Relaxed surfaces of HfTi4Mo3 (R-3m)

Miller indices refer to the conventional cell with roughly a = 4.5 Å, c = 22.6 Å. A slab's termination, or an adsorbate's site, needn't be the most stable one. Unless it was free, the lattice is the bulk crystal's, which may come from another functional.

A (11-20) slab (10 Hf, 30 Mo and 40 Ti atoms), relaxed in r2SCAN:
80
Lattice="7.8397 0 0 -2.6132 15.1959 0 0 0 24.0525" pbc="T T F"
Hf 0 0 7.526
Hf 2.613 7.598 7.526
Mo 5.237 1.2 7.63
Ti 2.688 1.645 7.57
Ti -0.051 3.044 7.604
Ti 2.664 4.554 7.604
Ti -0.075 5.953 7.57
Mo 5.216 6.398 7.63
Mo 0.01 8.798 7.63
Ti 5.301 9.243 7.57
Ti 2.563 10.642 7.604
Ti 5.277 12.152 7.604
Ti 2.539 13.551 7.57
Mo -0.01 13.996 7.63
Mo 5.226 3.799 7.714
Mo 0 11.397 7.714
Mo 1.308 1.068 9.7
Ti 6.538 1.772 9.747
Mo 1.307 3.799 9.724
Ti 3.915 5.826 9.747
Mo 1.305 6.53 9.7
Mo 3.921 8.666 9.7
Ti 1.312 9.37 9.747
Mo 3.92 11.397 9.724
Ti -1.312 13.424 9.747
Mo 3.918 14.128 9.7
Hf 3.92 0 9.799
Ti 3.927 2.938 9.786
Ti 6.526 4.66 9.786
Hf -1.307 7.598 9.799
Ti -1.3 10.536 9.786
Ti 1.3 12.258 9.786
Hf 0 0 12.026
Mo 5.233 1.167 12.026
Ti 2.595 1.721 12.026
Ti 0.015 2.998 12.026
Mo 5.226 3.799 12.026
Ti 2.598 4.6 12.026
Ti 0.018 5.877 12.026
Mo 5.22 6.431 12.026
Hf 2.613 7.598 12.026
Mo 0.007 8.765 12.026
Ti 5.209 9.319 12.026
Ti 2.628 10.596 12.026
Mo 0 11.397 12.026
Ti 5.211 12.198 12.026
Ti 2.631 13.475 12.026
Mo -0.007 14.029 12.026
Hf 3.92 0 14.253
Ti 6.538 1.772 14.306
Ti 3.927 2.938 14.266
Mo 1.307 3.799 14.328
Ti 6.526 4.66 14.266
Ti 3.915 5.826 14.306
Hf -1.307 7.598 14.253
Ti 1.312 9.37 14.306
Ti -1.3 10.536 14.266
Mo 3.92 11.397 14.328
Ti 1.3 12.258 14.266
Ti -1.312 13.424 14.306
Mo 1.308 1.068 14.353
Mo 1.305 6.53 14.353
Mo 3.921 8.666 14.353
Mo 3.918 14.128 14.353
Mo 5.226 3.799 16.338
Mo 0 11.397 16.338
Mo 5.237 1.2 16.422
Ti -0.051 3.044 16.448
Ti 2.664 4.554 16.448
Mo 5.216 6.398 16.422
Mo 0.01 8.798 16.422
Ti 2.563 10.642 16.448
Ti 5.277 12.152 16.448
Mo -0.01 13.996 16.422
Hf 0 0 16.527
Ti 2.688 1.645 16.483
Ti -0.075 5.953 16.483
Hf 2.613 7.598 16.527
Ti 5.301 9.243 16.483
Ti 2.539 13.551 16.483

A (01-18) slab (10 Hf, 30 Mo and 40 Ti atoms), relaxed in r2SCAN:
80
Lattice="4.5263 0 0 0 25.8451 0 0 0 24.5212" pbc="T T F"
Hf 0 0.005 7.627
Ti 0 3.169 7.576
Ti 2.263 8.009 7.566
Hf 0 12.928 7.627
Ti 0 16.092 7.576
Ti 2.263 20.932 7.566
Mo 2.263 11.272 7.703
Mo 2.263 24.194 7.703
Ti 2.263 4.938 7.815
Ti 2.263 17.86 7.815
Mo 2.263 1.778 7.923
Mo 0 6.539 7.894
Ti 0 9.85 7.867
Mo 2.263 14.7 7.923
Mo 0 19.461 7.894
Ti 0 22.772 7.867
Ti 0 4.856 9.822
Ti 2.263 12.895 9.803
Ti 0 17.779 9.822
Ti 2.263 25.818 9.803
Mo 0 8.066 9.86
Mo 0 20.989 9.86
Ti 0 1.738 9.978
Mo 2.263 3.315 9.954
Ti 2.263 6.61 10.035
Hf 2.263 9.769 9.989
Ti 0 14.661 9.978
Mo 2.263 16.238 9.954
Ti 2.263 19.533 10.035
Hf 2.263 22.691 9.989
Mo 0 11.496 10.101
Mo 0 24.419 10.101
Mo 2.263 4.844 12.093
Ti 0 9.729 12.15
Mo 2.263 17.767 12.093
Ti 0 22.652 12.15
Ti 2.263 1.646 12.156
Ti 2.263 14.568 12.156
Mo 0 0.12 12.261
Hf 0 6.581 12.261
Mo 0 13.042 12.261
Hf 0 19.504 12.261
Ti 0 3.433 12.372
Mo 2.263 8.318 12.429
Ti 2.263 11.517 12.365
Ti 0 16.356 12.372
Mo 2.263 21.24 12.429
Ti 2.263 24.439 12.365
Mo 0 1.666 14.42
Mo 0 14.589 14.42
Hf 2.263 3.394 14.532
Ti 2.263 6.552 14.486
Ti 0 11.424 14.543
Hf 2.263 16.316 14.532
Ti 2.263 19.475 14.486
Ti 0 24.347 14.543
Mo 2.263 9.847 14.567
Mo 2.263 22.77 14.567
Ti 2.263 0.267 14.718
Mo 0 5.096 14.661
Ti 0 8.306 14.7
Ti 2.263 13.19 14.718
Mo 0 18.018 14.661
Ti 0 21.229 14.7
Mo 0 6.623 16.627
Mo 2.263 11.384 16.598
Mo 0 19.546 16.627
Mo 2.263 24.307 16.598
Ti 0 3.312 16.654
Ti 2.263 8.225 16.707
Ti 0 16.235 16.654
Ti 2.263 21.147 16.707
Mo 2.263 1.89 16.818
Mo 2.263 14.813 16.818
Hf 0 0.235 16.894
Ti 0 9.993 16.946
Hf 0 13.157 16.894
Ti 0 22.915 16.946
Ti 2.263 5.153 16.956
Ti 2.263 18.075 16.956

A (0001) slab (2 Hf, 6 Mo and 8 Ti atoms, net moment 5.3 μB), relaxed in r2SCAN with the first 6 atoms held:
16
Lattice="4.5263 0 0 -2.2631 3.9198 0 0 0 28.936" pbc="T T F"
Hf 0 2.613 12.11
Mo 0 0 13.246
Ti 2.263 1.307 13.838
Ti 0 2.613 15.098
Mo 0 0 15.909
Ti 2.263 1.307 16.719
Ti 0 0 7.55
Mo 2.263 1.307 8.471
Ti 0 2.613 9.099
Ti 0 0 10.289
Mo 2.263 1.307 10.987
Ti 0 2.613 17.964
Mo 0 0 18.545
Hf 2.263 1.307 19.689
Mo 0 2.613 20.597
Ti 0 0 21.336

A (10-17) slab (10 Hf, 30 Mo and 40 Ti atoms), relaxed in r2SCAN:
80
Lattice="4.5263 0 0 0 23.781 0 0 0 27.5238" pbc="T T F"
Mo 2.263 22.304 7.858
Mo 2.263 14.942 8.233
Mo 0 3.081 8.252
Ti 2.263 8.152 8.302
Ti 0 20.129 8.321
Ti 2.263 1.147 8.581
Ti 0 13.089 8.641
Hf 2.263 17.826 8.709
Hf 0 5.979 8.773
Ti 2.263 10.928 9.041
Ti 0 22.898 8.975
Ti 2.263 3.891 9.298
Ti 0 15.773 9.309
Mo 0 8.71 9.544
Mo 2.263 20.609 9.558
Mo 0 1.599 10.123
Mo 2.263 13.435 10.101
Mo 2.263 6.359 10.345
Mo 0 18.274 10.264
Ti 2.263 23.11 10.683
Ti 0 11.193 10.762
Ti 0 4.164 10.995
Ti 2.263 16.035 10.968
Hf 2.263 9.028 11.216
Hf 0 20.927 11.264
Ti 2.263 2.107 11.581
Ti 0 14.006 11.577
Ti 2.263 18.766 11.707
Ti 0 6.901 11.752
Mo 2.263 11.721 12.099
Mo 0 23.643 12.08
Mo 2.263 4.612 12.525
Mo 0 16.496 12.506
Mo 2.263 21.202 12.944
Mo 0 9.303 12.977
Ti 0 2.311 13.318
Ti 2.263 14.199 13.308
Ti 2.263 7.101 13.593
Ti 0 18.99 13.559
Hf 2.263 0.17 13.762
Hf 0 12.061 13.762
Ti 2.263 17.02 13.931
Ti 0 5.131 13.965
Ti 2.263 9.922 14.216
Ti 0 21.811 14.206
Mo 0 14.819 14.547
Mo 2.263 2.92 14.58
Mo 0 7.626 15.018
Mo 2.263 19.51 14.999
Mo 0 0.479 15.444
Mo 2.263 12.401 15.424
Ti 2.263 5.355 15.817
Ti 0 17.221 15.772
Ti 0 10.115 15.947
Ti 2.263 22.015 15.943
Hf 0 3.195 16.26
Hf 2.263 15.093 16.307
Ti 0 19.957 16.529
Ti 2.263 8.087 16.555
Ti 2.263 1.012 16.841
Ti 0 12.928 16.762
Mo 2.263 17.762 17.179
Mo 0 5.848 17.26
Mo 2.263 10.687 17.423
Mo 0 22.523 17.401
Mo 2.263 3.513 17.966
Mo 0 15.412 17.98
Ti 0 8.348 18.214
Ti 2.263 20.231 18.226
Ti 0 1.224 18.549
Ti 2.263 13.194 18.482
Hf 2.263 6.296 18.815
Hf 0 18.143 18.751
Ti 0 11.033 18.883
Ti 2.263 22.975 18.942
Ti 0 3.993 19.203
Ti 2.263 15.97 19.221
Mo 2.263 9.18 19.291
Mo 0 21.04 19.272
Mo 2.263 1.818 19.666

A (10-14) slab (8 Hf, 24 Mo and 32 Ti atoms), relaxed in r2SCAN with the first 32 atoms held:
64
Lattice="4.5263 0 0 0 18.4439 0 0 0 26.5063" pbc="T T F"
Ti 2.263 6.722 10.73
Ti 2.263 15.944 10.73
Mo 0 4.275 10.827
Hf 0 8.886 10.827
Mo 0 13.497 10.827
Hf 0 18.108 10.827
Ti 2.263 1.829 10.924
Ti 2.263 11.051 10.924
Mo 0 2.082 12.335
Mo 0 11.304 12.335
Ti 2.263 4.348 12.363
Ti 2.263 13.57 12.363
Ti 0 6.424 12.52
Mo 2.263 8.69 12.547
Ti 0 15.646 12.52
Mo 2.263 17.912 12.547
Ti 0 8.943 13.959
Ti 0 18.165 13.959
Hf 2.263 1.886 14.056
Mo 2.263 6.497 14.056
Hf 2.263 11.108 14.056
Mo 2.263 15.719 14.056
Ti 0 4.05 14.153
Ti 0 13.272 14.153
Mo 2.263 4.303 15.565
Ti 0 6.569 15.592
Mo 2.263 13.525 15.565
Ti 0 15.791 15.592
Ti 2.263 8.646 15.75
Ti 2.263 17.868 15.75
Mo 0 1.69 15.777
Mo 0 10.912 15.777
Hf 2.263 6.62 7.629
Hf 2.263 15.842 7.629
Ti 0 4.35 7.7
Ti 0 13.572 7.7
Ti 0 8.933 7.765
Ti 0 18.154 7.765
Mo 2.263 2.016 7.928
Mo 2.263 11.238 7.928
Mo 0 6.536 9.127
Mo 2.263 9.033 9.078
Mo 0 15.758 9.127
Mo 2.263 18.255 9.078
Ti 0 2.157 9.212
Ti 0 11.379 9.212
Ti 2.263 4.208 9.341
Ti 2.263 13.43 9.341
Ti 2.263 1.862 17.232
Hf 0 4.111 17.248
Ti 2.263 11.084 17.232
Hf 0 13.333 17.248
Mo 0 8.728 17.317
Mo 0 17.95 17.317
Ti 2.263 6.274 17.359
Ti 2.263 15.496 17.359
Mo 0 6.621 18.587
Mo 0 15.843 18.587
Mo 2.263 3.914 18.815
Ti 2.263 8.63 18.77
Mo 2.263 13.136 18.815
Ti 2.263 17.852 18.77
Ti 0 1.734 18.852
Ti 0 10.956 18.852
